Computed properties of Pt2ZnSi (P21/m)

This crystal was built from Pt2GaSi (P21/m; itself a constructed crystal) by replacing Ga by Zn.

Method
PBEsol: plane-wave DFT (VASP), gave the structure
MACE-MPA-0: machine-learned potential, relaxed for itself
r2SCAN: meta-GGA DFT (VASP), relaxed for itself

Computing times, on virtual CPUs of a shared Intel Xeon server
Method | k-points | One run
PBEsol (VASP) | 6×10×6 | 3.4 min on 1 CPU
r2SCAN-L (VASP) | 6×10×6 | 2.9 min on 2 CPUs
r2SCAN (VASP) | 6×10×6 | 3.6 min on 6 CPUs
MACE-MPA-0 | n/a | under 1 s on 1 CPU
One run is the wall time to compute the 8-atom cell from scratch, at fixed geometry with those k-points, plus any analysis of its bands, orbitals and charges, which differs between methods.

The density of states is a broadened average over interpolated bands, and can be 20% or more from the value at the Fermi level itself.

Structure
The crystal is monoclinic, P21/m (No. 11), with a = 5.478 Å, b = 3.495 Å, c = 6.431 Å, β = 90.4°. Its sites are Si 2e (0.201, 1/4, 0.084); Zn 2e (0.689, 1/4, 0.438); Pt 2e (0.012, 1/4, 0.739), 2e (0.489, 3/4, 0.188).

Stability
At 0 K, MACE-MPA-0 finds no imaginary vibration in a supercell of 64 atoms.

Properties
Property | PBEsol | MACE-MPA-0 | r2SCAN
Formation energy (eV/atom) | −0.608 | −0.618 | −0.642
Volume per atom (Å³) | 15.39 | 15.91 | 15.80
Bulk modulus (GPa) | n/a | 112 | n/a
Density of states at E_F (states/eV per atom) | 0.37 | n/a | 0.32

It has no band gap in PBEsol.